Relaxed point defects in LiCu3P4Y8O8 (P63mc)

Each is one defect in a periodic cell, named by the atoms that it adds and removes. Nearby atoms may have rearranged, and its site needn't be the most stable one. Unless it was free, the lattice is the bulk crystal's, which may come from another functional.

One interstitial P atom (Cu18Li6O48P25Y48, charge -3), loosely relaxed in r2SCAN:
145
Lattice="11.6319 6.7157 0 0 13.4314 0 0 0 14.099" pbc="T T T"
P 1.962 13.949 0.771
O 5.796 14.574 0.846
O 4.023 4.7 0.874
O 5.918 7.805 0.872
O 1.93 7.913 0.942
O 9.675 7.85 0.871
O 7.711 11.17 0.872
O 11.478 11.377 0.919
O 9.59 14.502 0.865
O 11.372 17.694 0.902
O 7.793 17.889 1
O 4.054 11.01 1.111
Y 3.855 2.428 1.234
Y -0.001 2.405 1.312
Y 1.908 5.472 1.334
Y 5.897 5.635 1.449
Y 9.734 5.638 1.446
Y 1.857 11.564 1.41
Y 7.72 15.64 1.443
Y 3.97 8.789 1.461
Y 7.785 8.958 1.461
Y 5.811 12.343 1.454
Y 9.595 12.314 1.463
Y 11.515 15.518 1.464
Cu 1.968 14.382 3.063
Li 3.914 11.137 3.269
Li 7.776 17.887 3.279
P 1.95 3.25 3.486
P 5.801 3.351 3.533
Cu 3.845 4.445 3.516
Cu 1.94 7.78 3.495
Cu 9.734 7.838 3.537
P 9.677 10.065 3.526
Cu 5.784 14.557 3.525
P 3.889 6.682 3.582
P 7.801 6.705 3.586
Cu 5.847 7.78 3.622
Cu 7.726 11.173 3.586
P 7.719 13.413 3.559
P 11.626 13.413 3.576
Cu 9.668 14.5 3.61
P 9.68 16.728 3.631
Cu 11.608 17.846 3.639
P 1.931 9.994 3.696
P 5.837 10.007 3.658
P 3.91 13.381 3.733
P 11.63 20.089 3.683
Li 0.021 4.439 3.77
Y 0.048 2.146 5.616
Y 5.829 5.546 5.629
Y 1.971 5.587 5.635
Y 1.972 12.336 5.617
Y 9.675 12.285 5.633
Y 3.852 15.608 5.607
Y 7.748 15.677 5.647
Y 0.005 8.922 5.697
Y 7.748 8.937 5.687
Y 3.879 8.955 5.655
Y 5.759 12.303 5.661
Y 9.698 19.014 5.653
O 0.006 4.444 6.094
O 3.883 4.447 6.213
O 5.839 7.801 6.235
O 7.753 11.161 6.249
O 9.696 14.518 6.233
O 7.755 17.895 6.212
O 1.945 1.127 6.261
O 1.929 7.816 6.264
O 9.665 7.849 6.26
O 0 11.135 6.265
O 3.869 11.15 6.257
O 5.839 14.567 6.25
O 0.012 2.226 7.893
O 1.928 5.571 7.864
O 5.82 5.579 7.877
O 3.895 8.929 7.909
O 1.942 12.343 7.913
O 5.791 12.317 7.929
O 9.698 12.289 7.867
O 3.874 15.642 7.92
O 7.785 15.666 7.902
O 9.715 19.037 7.92
O 7.72 8.941 8.039
O 11.606 15.65 8.038
Y 0.001 4.473 8.439
Y 3.886 4.441 8.469
Y 1.969 7.803 8.486
Y 5.776 7.776 8.47
Y 9.719 7.834 8.483
Y 0.03 11.23 8.479
Y 3.846 11.192 8.501
Y 7.745 11.219 8.48
Y 9.663 14.505 8.47
Y 1.972 14.561 8.504
Y 5.801 14.581 8.486
Y 7.752 17.903 8.482
Li 7.731 8.943 10.223
Li 11.617 15.665 10.211
P 5.869 16.802 10.436
P 1.934 3.451 10.475
P 3.889 6.725 10.543
Cu 11.622 8.999 10.528
P 1.941 10.081 10.481
P 9.669 10.076 10.51
P 11.589 13.429 10.547
Cu 5.812 5.578 10.616
Cu 9.712 5.613 10.591
Cu 1.923 5.679 10.616
P 7.752 6.699 10.584
Cu 3.879 8.96 10.583
P 5.806 10.088 10.618
Cu 5.777 12.328 10.579
Cu 9.678 12.289 10.594
P 7.736 13.421 10.564
Cu 7.773 15.661 10.569
P 9.689 16.802 10.622
P 0.024 0.022 10.662
Cu 1.933 12.312 10.741
P 3.835 13.444 10.67
Li 3.948 2.314 10.922
Y 1.877 1.663 12.614
Y 5.899 7.813 12.669
Y 9.651 7.832 12.681
Y 7.747 11.153 12.69
Y 5.85 14.507 12.694
Y 9.638 14.507 12.663
Y 11.541 17.748 12.713
Y 7.758 17.898 12.712
Y 0.054 4.575 12.761
Y 3.76 4.617 12.764
Y 1.921 8.095 12.766
Y 3.933 11.073 12.759
O 4.129 2.406 12.981
O 1.907 5.922 13.209
O 11.35 9.117 13.174
O 9.621 12.308 13.249
O 5.899 5.605 13.252
O 9.636 5.591 13.288
O 4.028 8.855 13.3
O 7.766 8.963 13.252
O 5.823 12.287 13.311
O 11.486 15.538 13.262
O 7.736 15.688 13.276
O 1.93 10.75 13.495
O 1.964 3.448 14.023

One interstitial Y atom (Cu18Li6O48P24Y49, charge +3), relaxed in r2SCAN:
145
Lattice="11.6319 6.7157 0 0 13.4314 0 0 0 14.099" pbc="T T T"
O 3.87 4.457 0.821
O 5.839 7.838 0.819
O 9.698 7.833 0.846
O 1.928 7.852 0.82
O 0.002 11.196 0.846
O 7.764 11.172 0.82
O 1.937 14.547 0.846
O 5.796 14.552 0.82
O 9.709 14.568 0.821
O 0.002 4.483 0.992
O 3.884 11.19 0.992
O 7.752 17.904 0.991
Y 0.003 2.215 1.423
Y 1.97 5.629 1.411
Y 5.776 5.604 1.412
Y 3.894 8.911 1.411
Y 0.003 8.952 1.388
Y 7.755 8.954 1.387
Y 1.92 12.323 1.424
Y 5.863 12.32 1.41
Y 9.666 12.345 1.411
Y 7.742 15.627 1.41
Y 3.881 15.67 1.388
Y 9.715 19.039 1.423
Li 0.003 4.523 3.076
Li 3.921 11.168 3.071
Li 7.716 17.884 3.077
P 1.939 3.365 3.542
Cu 3.865 4.474 3.527
P 3.881 6.714 3.489
P 7.75 6.708 3.539
P 0.003 6.753 3.525
Cu 1.946 7.848 3.527
Cu 5.826 7.821 3.526
P 1.954 10.069 3.543
P 5.853 10.053 3.529
P 9.698 10.083 3.538
Cu 7.772 11.192 3.526
P 3.889 13.422 3.542
P 7.758 13.431 3.49
Cu 5.809 14.538 3.527
Cu 9.689 14.564 3.526
P 5.786 16.769 3.524
P 9.689 16.787 3.54
P 0.002 0 3.629
Cu 9.687 7.84 3.557
Cu 0.005 11.186 3.565
Cu 1.946 14.551 3.567
Y 9.386 5.422 5.414
Y 11.626 9.311 5.415
Y 2.251 12.132 5.42
Y 1.946 5.642 5.639
Y 5.772 5.577 5.64
Y 3.919 8.923 5.64
Y 0.003 8.961 5.636
Y 7.761 8.953 5.635
Y 5.862 12.292 5.639
Y 9.688 12.361 5.64
Y 7.719 15.642 5.64
Y 3.873 15.664 5.636
O 7.662 4.425 6.215
O 3.859 4.482 6.206
O -0.001 4.585 6.216
O 1.956 7.847 6.205
O 5.824 7.814 6.206
O 9.727 7.817 6.205
O 3.971 11.138 6.219
O 0.007 11.225 6.211
O 7.776 11.198 6.206
O 1.914 14.533 6.211
O 5.816 14.53 6.205
O 9.68 14.564 6.206
Y 0.004 13.43 6.763
O 0.001 2.105 7.824
O 9.809 5.662 7.824
O 1.821 12.381 7.829
O 3.928 2.267 7.906
O 1.943 5.597 7.91
O 5.813 5.6 7.911
O 0.002 8.897 7.906
O 3.878 8.948 7.911
O 7.711 8.98 7.904
O 5.821 12.316 7.911
O 9.688 12.316 7.911
O 7.756 15.665 7.91
Y -0.001 4.475 8.491
Y 3.891 4.483 8.479
Y 7.757 4.478 8.491
Y 1.939 7.819 8.478
Y 5.805 7.844 8.48
Y 3.878 11.193 8.494
Y 7.741 11.198 8.48
Y 9.696 14.538 8.48
Y 5.829 14.56 8.478
Y 9.511 7.941 8.617
Y 0 10.977 8.618
Y 2.128 14.657 8.618
P 0 0 10.623
Cu -0.001 2.238 10.574
P 1.932 3.36 10.551
P 5.834 3.37 10.578
Cu 1.941 5.589 10.569
Cu 5.823 5.602 10.567
Cu 9.694 5.598 10.575
P 3.877 6.716 10.623
P 7.753 6.711 10.55
Cu 3.869 8.955 10.568
P 1.942 10.078 10.553
P 5.795 10.086 10.574
P 9.697 10.077 10.552
Cu 1.941 12.311 10.575
Cu 5.812 12.32 10.568
Cu 9.692 12.304 10.567
P 3.875 13.426 10.555
P 7.753 13.433 10.621
P 11.63 13.409 10.578
Cu 7.762 15.673 10.568
P 9.688 16.793 10.552
Li 3.892 2.247 10.972
Li 0 8.937 10.97
Li 7.74 8.963 10.969
Y 1.903 1.099 12.689
Y 0.001 4.488 12.71
Y 3.882 4.512 12.676
Y 7.744 4.473 12.709
Y 1.967 7.815 12.674
Y 5.784 7.822 12.675
Y 9.728 7.813 12.689
Y 0.002 11.234 12.688
Y 3.887 11.187 12.708
Y 7.749 11.23 12.675
Y 5.85 14.537 12.674
Y 9.664 14.528 12.676
O 7.765 8.95 13.119
O -0.001 8.965 13.12
O 3.869 15.663 13.119
O 0 2.266 13.28
O 1.923 5.588 13.275
O 5.832 5.587 13.275
O 3.879 8.974 13.275
O 1.965 12.298 13.28
O 5.799 12.301 13.275
O 9.711 12.301 13.275
O 7.755 15.691 13.274
O 9.67 19.012 13.28

One interstitial Y atom (Cu18Li6O48P24Y49, charge +2, atomic moments summing to 0.9 μB), loosely relaxed in r2SCAN:
145
Lattice="11.6319 6.7157 0 0 13.4314 0 0 0 14.099" pbc="T T T"
O 1.946 1.124 0.831
O 3.873 4.457 0.823
O 1.926 7.848 0.818
O 5.834 7.842 0.817
O 9.689 7.842 0.832
O 0.002 11.187 0.839
O 7.762 11.173 0.822
O 5.801 14.557 0.818
O 9.71 14.565 0.818
O 0.001 4.471 0.99
O 3.877 11.193 0.989
O 7.759 17.908 0.986
Y 0.003 2.201 1.415
Y 1.971 5.626 1.418
Y 5.781 5.609 1.42
Y 9.72 5.615 1.422
Y 0.003 8.948 1.393
Y 3.888 8.915 1.416
Y 7.748 8.954 1.392
Y 1.915 12.331 1.423
Y 5.857 12.324 1.419
Y 9.666 12.343 1.418
Y 7.748 15.632 1.416
Y 3.887 15.67 1.393
Li 0.002 4.508 3.08
Li 7.731 4.462 3.102
Li 3.904 11.179 3.093
P 1.943 3.366 3.543
Cu 3.87 4.477 3.529
P 0.003 6.742 3.516
P 3.879 6.717 3.481
P 7.752 6.716 3.526
Cu 1.94 7.845 3.535
Cu 5.821 7.828 3.536
Cu 9.688 7.841 3.548
P 1.947 10.069 3.541
P 5.844 10.061 3.523
P 9.695 10.082 3.542
Cu 0.004 11.192 3.536
Cu 7.767 11.194 3.529
P 3.887 13.43 3.528
P 7.759 13.433 3.483
Cu 5.811 14.545 3.532
Cu 9.694 14.561 3.536
P 5.795 16.775 3.522
P 9.694 16.787 3.539
P 0.003 0.003 3.582
Cu 1.945 1.123 3.555
Y 11.63 9.251 5.438
Y 9.472 5.472 5.466
Y 2.161 12.188 5.469
Y 1.946 5.629 5.627
Y 5.79 5.582 5.629
Y 3.906 8.94 5.627
Y 7.767 8.949 5.627
Y 0.002 8.971 5.626
Y 5.845 12.298 5.63
Y 9.689 12.348 5.627
Y 3.868 15.663 5.628
Y 7.73 15.655 5.628
O 1.918 1.107 6.224
O 7.676 4.44 6.199
O 3.87 4.484 6.199
O -0.001 4.58 6.195
O 1.954 7.84 6.198
O 5.818 7.821 6.194
O 9.725 7.828 6.217
O 3.958 11.156 6.204
O 7.765 11.199 6.2
O 5.819 14.537 6.196
O 9.682 14.558 6.198
O 11.63 17.929 6.255
Y 0.002 13.43 6.997
O 0.004 2.194 7.83
O 1.951 5.59 7.901
O 5.815 5.61 7.904
O 0.004 8.854 7.907
O 3.872 8.947 7.9
O 7.685 8.987 7.9
O 1.887 12.323 7.869
O 5.82 12.325 7.905
O 9.681 12.308 7.902
O 3.951 15.704 7.905
O 7.762 15.661 7.9
O 9.741 19.045 7.863
Y 0 4.462 8.475
Y 3.903 4.489 8.471
Y 1.945 7.801 8.471
Y 5.794 7.848 8.469
Y 3.868 11.197 8.474
Y 7.732 11.202 8.472
Y 9.691 14.521 8.471
Y 5.839 14.564 8.47
Y 7.767 17.913 8.473
Y 9.498 7.947 8.606
Y 0.002 10.919 8.636
Y 2.14 14.663 8.609
Cu 1.943 12.306 10.548
Cu 9.692 19.024 10.544
P 1.937 3.36 10.555
P 5.838 3.372 10.582
Cu 1.941 5.586 10.56
Cu 5.824 5.602 10.561
P -0.001 6.689 10.587
P 3.876 6.713 10.62
P 7.75 6.714 10.566
Cu 3.868 8.952 10.567
Cu 11.63 8.954 10.568
P 1.941 10.068 10.556
P 5.791 10.085 10.58
P 9.691 10.078 10.555
Cu 5.813 12.318 10.559
Cu 9.694 12.302 10.56
P -0.001 13.429 10.566
P 3.88 13.428 10.569
P 7.755 13.43 10.621
Cu 7.763 15.67 10.566
P 9.69 16.783 10.555
Li 3.898 2.25 10.966
Li 0 8.928 10.989
Li 7.735 8.965 10.975
Y 0 4.488 12.708
Y 3.887 4.51 12.681
Y 7.745 4.475 12.707
Y 1.964 7.807 12.679
Y 5.782 7.825 12.678
Y 9.724 7.812 12.679
Y 0 11.236 12.686
Y 3.888 11.19 12.708
Y 7.746 11.227 12.681
Y 1.91 14.528 12.679
Y 5.849 14.541 12.677
Y 9.668 14.524 12.68
O 3.869 2.235 13.122
O 0.001 8.968 13.119
O 7.764 8.95 13.119
O 0.001 2.257 13.265
O 1.924 5.581 13.279
O 5.834 5.59 13.279
O 3.871 8.974 13.276
O 1.957 12.299 13.273
O 5.799 12.305 13.28
O 9.709 12.298 13.279
O 7.762 15.69 13.275
O 9.677 19.016 13.275

O in place of one P atom (Cu18Li6O49P23Y48, charge +1), loosely relaxed in r2SCAN:
144
Lattice="11.6319 6.7157 0 0 13.4314 0 0 0 14.099" pbc="T T T"
O 1.935 1.222 0.84
O 3.787 4.431 0.839
O 5.791 7.817 0.845
O 9.634 7.804 0.794
O 1.937 7.901 0.794
O 0.002 11.221 0.845
O 7.797 11.177 0.846
O 5.855 14.527 0.806
O 9.726 14.52 0.847
O 0.163 4.382 0.969
O 3.882 11.232 0.988
O 7.725 17.883 0.989
Y 1.963 5.731 1.315
Y 11.528 8.864 1.316
Y 3.96 15.624 1.338
Y 5.735 5.579 1.421
Y 9.69 5.597 1.409
Y 7.729 8.936 1.422
Y 0.003 8.983 1.423
Y 3.876 8.959 1.408
Y 5.889 12.308 1.398
Y 9.765 12.269 1.448
Y 1.911 12.392 1.422
Y 7.792 15.608 1.399
Li 3.88 11.262 3.225
Li 7.695 17.871 3.225
P 0.03 0.104 3.492
P 5.654 3.355 3.513
Li 0.42 4.234 3.487
P 0.062 6.624 3.51
P 3.803 6.638 3.49
Cu 5.758 7.796 3.532
P 5.843 10.062 3.535
P 9.804 10.066 3.51
Cu 7.819 11.158 3.538
Cu 0.003 11.261 3.534
P 7.774 13.419 3.524
P 3.798 13.572 3.513
Cu 9.753 14.51 3.538
P 9.716 16.77 3.535
Cu 1.909 1.408 3.583
Cu 3.616 4.361 3.587
P 7.735 6.715 3.551
Cu 9.659 7.834 3.568
Cu 1.922 7.865 3.567
P 1.929 10.09 3.551
Cu 5.831 14.54 3.556
O 1.916 3.365 4.415
Y 5.827 5.58 5.624
Y 9.657 5.589 5.617
Y 3.866 8.99 5.617
Y 1.957 12.309 5.625
Y 5.815 12.307 5.622
Y 9.714 12.299 5.628
Y 7.756 15.671 5.622
Y 0.043 2.283 5.673
Y 3.813 2.274 5.692
Y 1.919 5.539 5.675
Y 7.749 8.941 5.66
Y 0.01 8.965 5.661
O 3.904 4.493 6.237
O 1.926 7.834 6.213
O 5.807 7.84 6.2
O 9.686 7.846 6.214
O 3.889 11.216 6.165
O 7.761 11.166 6.206
O 11.598 11.212 6.216
O 1.939 14.517 6.24
O 5.787 14.565 6.205
O 9.719 14.558 6.206
O 7.74 17.886 6.164
O 11.621 17.912 6.199
O 0.005 2.245 7.907
O 1.934 5.589 7.909
O 5.835 5.602 7.886
O 9.671 5.592 7.872
O 3.869 8.974 7.872
O 1.943 12.289 7.887
O 5.823 12.315 7.874
O 9.681 12.318 7.895
O 7.755 15.662 7.874
O 3.862 2.246 8.036
O 7.747 8.943 8.014
O 0.004 8.965 8.014
Y 3.886 4.52 8.48
Y 1.967 7.825 8.459
Y 5.778 7.821 8.455
Y 9.716 7.814 8.459
Y 3.881 11.198 8.469
Y 7.753 11.222 8.461
Y 11.622 11.198 8.497
Y 1.905 14.519 8.481
Y 5.842 14.535 8.453
Y 9.665 14.536 8.462
Y 7.751 17.902 8.469
Y 11.623 17.947 8.455
Li 3.877 2.238 10.243
Li 7.747 8.949 10.237
Li 0 8.963 10.238
P 1.927 3.364 10.622
Cu 1.94 5.605 10.593
Cu 5.818 5.595 10.59
P 3.88 6.726 10.551
P 7.746 6.703 10.607
Cu 11.625 8.948 10.593
Cu 3.879 8.967 10.579
P 1.944 10.086 10.607
P 5.809 10.08 10.581
P 9.692 10.076 10.585
Cu 1.94 12.31 10.589
Cu 5.821 12.308 10.585
Cu 9.698 12.308 10.59
P 3.878 13.417 10.585
P 7.76 13.427 10.579
P 11.627 13.429 10.585
Cu 7.76 15.667 10.585
P 5.828 16.794 10.584
P 9.684 16.79 10.582
Cu 9.682 19.019 10.579
P 11.623 20.138 10.551
Y 1.961 1.144 12.647
Y 3.867 4.444 12.647
Y 9.625 7.821 12.623
Y 1.914 7.901 12.623
Y 5.832 14.541 12.629
Y 0.031 4.46 12.68
Y 5.818 7.844 12.67
Y 3.882 11.213 12.708
Y 7.779 11.158 12.674
Y 9.735 14.544 12.675
Y 7.738 17.894 12.708
Y 11.626 17.903 12.671
O 1.936 5.655 13.21
O 7.725 8.95 13.24
O 11.58 8.928 13.211
O 3.918 15.645 13.201
O 11.618 15.698 13.24
O 5.792 5.564 13.281
O 3.888 9.002 13.264
O 1.956 12.349 13.282
O 5.831 12.284 13.262
O 9.773 12.264 13.297
O 7.786 15.67 13.263
O 9.657 18.993 13.265

O in place of one Li atom (Cu18Li5O49P24Y48, charge -1), loosely relaxed in r2SCAN:
144
Lattice="11.6319 6.7157 0 0 13.4314 0 0 0 14.099" pbc="T T T"
O 0.001 4.333 0.739
O 3.895 4.434 0.829
O 1.992 7.826 0.832
O 5.821 7.82 0.845
O 9.681 7.819 0.843
O 7.733 11.147 0.825
O 1.952 14.534 0.845
O 5.812 14.535 0.844
O 9.637 14.544 0.824
O 0.001 11.158 0.862
O 3.886 11.185 0.995
O 7.749 17.903 0.994
Y 0.001 2.239 1.424
Y 1.886 5.539 1.387
Y 5.767 5.598 1.416
Y 3.87 8.892 1.431
Y 7.762 8.939 1.437
Y 9.74 12.249 1.38
Y 1.9 12.316 1.426
Y 5.866 12.315 1.413
Y 7.765 15.609 1.43
Y 3.873 15.654 1.437
Y 9.735 19.032 1.424
Y 11.63 15.525 1.466
O 11.621 13.208 2.158
Li 7.746 4.484 3.162
Li 3.89 11.2 3.16
Cu 1.934 1.154 3.535
P 1.872 3.41 3.526
Cu 3.858 4.442 3.528
P 3.871 6.692 3.526
Cu 5.807 7.819 3.546
Cu 9.702 7.874 3.537
P 9.769 10.128 3.524
Cu 0.001 11.17 3.51
Cu 7.777 11.157 3.532
P 0.004 13.423 3.526
P 7.774 13.407 3.522
Cu 5.83 14.538 3.548
P 7.767 6.734 3.561
P 1.951 10.082 3.567
P 5.828 10.061 3.569
P 3.878 13.45 3.562
P 5.811 16.778 3.566
P 9.688 16.793 3.568
Cu 1.964 7.856 3.743
Cu 9.674 14.566 3.745
P 0.013 6.775 3.825
Y 0.001 2.284 5.598
Y 1.913 5.522 5.617
Y 5.829 5.574 5.617
Y 9.666 5.592 5.61
Y 3.9 8.991 5.639
Y 9.727 12.24 5.618
Y 1.968 12.308 5.611
Y 5.805 12.288 5.618
Y 3.877 15.658 5.65
Y 7.735 15.707 5.641
Y 7.757 8.943 5.651
Y -0.001 9.028 5.696
O 1.955 1.128 6.217
O 3.89 4.431 6.233
O 7.746 4.478 6.209
O 5.829 7.835 6.229
O 9.677 7.844 6.216
O 1.92 7.854 6.223
O 7.746 11.148 6.232
O 0.001 11.21 6.241
O 3.887 11.193 6.21
O 5.806 14.551 6.227
O 9.707 14.573 6.227
O 0.001 4.437 6.262
O 0 2.212 7.892
O 1.946 5.586 7.894
O 5.815 5.586 7.891
O 3.882 8.955 7.9
O 1.952 12.302 7.887
O 5.815 12.301 7.89
O 9.688 12.302 7.894
O 7.747 15.673 7.902
O 9.68 19.018 7.886
O 7.752 8.936 8.039
O 3.879 15.65 8.039
O 11.631 15.685 8.049
Y 0.001 4.458 8.498
Y 3.878 4.496 8.469
Y 7.75 4.476 8.489
Y 1.97 7.803 8.462
Y 5.787 7.803 8.471
Y 9.726 7.804 8.461
Y -0.001 11.246 8.483
Y 3.878 11.191 8.489
Y 7.752 11.214 8.468
Y 1.904 14.52 8.461
Y 5.843 14.519 8.471
Y 9.657 14.519 8.462
Li 7.754 8.934 10.236
Li 3.875 15.649 10.239
Li 11.631 15.661 10.208
P 1.931 3.342 10.592
Cu 1.941 5.584 10.595
Cu 5.818 5.581 10.609
P 3.879 6.705 10.564
P 7.753 6.688 10.605
Cu 3.878 8.945 10.597
Cu 11.63 8.922 10.585
P 1.941 10.058 10.623
P 5.81 10.064 10.604
P 9.696 10.058 10.59
Cu 1.942 12.286 10.616
Cu 5.813 12.298 10.607
Cu 9.691 12.297 10.588
P 3.872 13.404 10.605
P 7.748 13.421 10.564
P 11.629 13.414 10.585
Cu 7.749 15.661 10.597
P 5.816 16.781 10.605
P 9.685 16.774 10.621
Cu 9.69 19.004 10.616
P 11.63 20.115 10.553
Y 11.629 11.135 12.642
Y 3.876 4.432 12.674
Y 1.93 7.828 12.681
Y 5.84 7.836 12.676
Y 9.673 7.816 12.676
Y 7.753 11.145 12.67
Y 3.88 11.176 12.725
Y 1.956 14.531 12.678
Y 9.7 14.544 12.679
Y 5.788 14.553 12.676
Y 11.63 17.833 12.708
Y 7.75 17.892 12.725
O 0 2.139 13.216
O 1.94 5.575 13.238
O 7.755 8.929 13.241
O 9.687 12.29 13.233
O 3.875 15.647 13.242
O 5.826 5.58 13.269
O 0.001 8.899 13.282
O 3.899 8.965 13.272
O 1.945 12.273 13.279
O 5.804 12.296 13.267
O 7.729 15.682 13.27
O 9.686 18.991 13.278

O in place of one Li atom (Cu18Li5O49P24Y48, charge -3), loosely relaxed in r2SCAN:
144
Lattice="11.6319 6.7157 0 0 13.4314 0 0 0 14.099" pbc="T T T"
O 11.574 11.128 0.29
O 5.828 14.546 0.849
O 1.959 1.168 0.883
O 3.847 4.436 0.871
O 1.889 7.828 0.872
O 5.81 7.83 0.851
O 9.679 7.877 0.882
O 0.003 11.205 0.85
O 7.782 11.158 0.878
O 9.745 14.545 0.88
O 7.751 4.479 0.984
O 3.88 11.189 0.984
Y 5.741 5.606 1.433
Y 9.742 5.653 1.437
Y 3.853 8.885 1.431
Y 5.888 12.323 1.434
Y 1.895 12.37 1.439
Y 7.783 15.606 1.436
Y 0.005 2.503 1.503
Y 1.74 5.487 1.482
Y 0 8.956 1.477
Y 7.765 8.958 1.47
Y 9.919 12.193 1.484
Y 3.876 15.667 1.473
O 0.054 4.57 2.47
Li 7.751 4.48 3.119
Li 3.884 11.188 3.119
Cu 3.902 4.477 3.543
P 3.872 6.712 3.537
Cu 9.676 7.798 3.544
Cu 1.959 7.867 3.543
Cu 7.732 11.196 3.538
P 0.002 13.43 3.55
P 7.758 13.431 3.55
Cu 9.663 14.589 3.544
P 7.731 6.696 3.556
Cu 5.813 7.833 3.554
P 1.949 10.104 3.553
P 5.798 10.061 3.557
Cu 0.003 11.19 3.564
P 3.911 13.404 3.551
Cu 1.963 14.497 3.552
Cu 5.815 14.555 3.562
P 5.84 16.781 3.553
P 9.688 16.827 3.552
P 2.06 3.267 3.719
P 9.594 10.003 3.689
P 11.627 13.607 3.748
Y 0.005 2.291 5.56
Y 1.879 5.568 5.558
Y 5.839 5.582 5.617
Y 9.666 5.582 5.619
Y 3.88 8.983 5.622
Y 1.966 12.291 5.623
Y 5.796 12.295 5.617
Y 9.752 12.291 5.557
Y 7.752 15.699 5.624
Y 0 8.959 5.668
Y 7.76 8.954 5.652
Y 3.874 15.667 5.661
O 3.92 4.458 6.242
O 7.751 4.476 6.216
O 5.814 7.834 6.232
O 9.658 7.808 6.242
O 3.881 11.191 6.217
O 7.719 11.171 6.239
O 11.631 11.191 6.211
O 5.819 14.546 6.235
O 11.63 17.921 6.239
O 1.952 7.887 6.251
O 1.978 14.513 6.25
O 9.679 14.606 6.253
O 0.002 2.234 7.859
O 1.938 5.599 7.859
O 5.837 5.595 7.9
O 3.894 8.976 7.904
O 1.953 12.285 7.905
O 5.796 12.308 7.898
O 9.691 12.318 7.858
O 7.735 15.694 7.905
O 9.677 19.009 7.9
O 7.742 8.948 8.053
O 0 8.969 8.062
O 3.889 15.664 8.057
Y 7.751 11.232 8.45
Y 11.629 11.191 8.437
Y 3.88 4.517 8.451
Y 7.752 4.48 8.494
Y 1.977 7.824 8.456
Y 5.78 7.811 8.469
Y 9.722 7.81 8.453
Y 3.879 11.192 8.494
Y 1.908 14.522 8.457
Y 5.852 14.526 8.471
Y 9.65 14.541 8.458
Y 11.63 17.954 8.474
Li 7.746 8.949 10.222
Li 3.886 15.664 10.219
Li 11.63 15.683 10.22
Cu -0.001 2.208 10.54
Cu 1.96 5.611 10.53
P 3.891 6.725 10.536
Cu 9.669 12.327 10.536
P -0.001 13.409 10.524
P 7.733 13.443 10.528
P 1.943 3.354 10.551
P 5.819 3.363 10.627
Cu 5.82 5.591 10.618
Cu 9.685 5.597 10.616
P 7.75 6.708 10.624
Cu 3.876 8.959 10.617
P 1.944 10.077 10.628
P 5.807 10.076 10.627
P 9.685 10.072 10.55
Cu 1.947 12.307 10.616
Cu 5.812 12.307 10.616
P 3.877 13.422 10.623
P 11.628 13.441 10.551
Cu 7.753 15.677 10.615
P 9.682 16.796 10.626
Y 11.628 11.188 12.383
Y 1.942 1.137 12.715
Y 3.853 4.463 12.708
Y 7.753 4.48 12.743
Y 1.913 7.825 12.707
Y 5.848 7.853 12.693
Y 9.694 7.854 12.717
Y 0.001 11.158 12.692
Y 3.877 11.19 12.743
Y 7.773 11.184 12.715
Y 9.711 14.546 12.712
Y 5.786 14.569 12.691
O 0.006 2.098 13.179
O 2.012 5.642 13.2
O 9.591 12.38 13.187
O 5.812 5.587 13.286
O 9.686 5.599 13.289
O 0 8.963 13.263
O 3.867 8.955 13.286
O 7.752 8.952 13.262
O 1.949 12.315 13.29
O 5.814 12.305 13.287
O 3.885 15.667 13.262
O 7.762 15.677 13.289
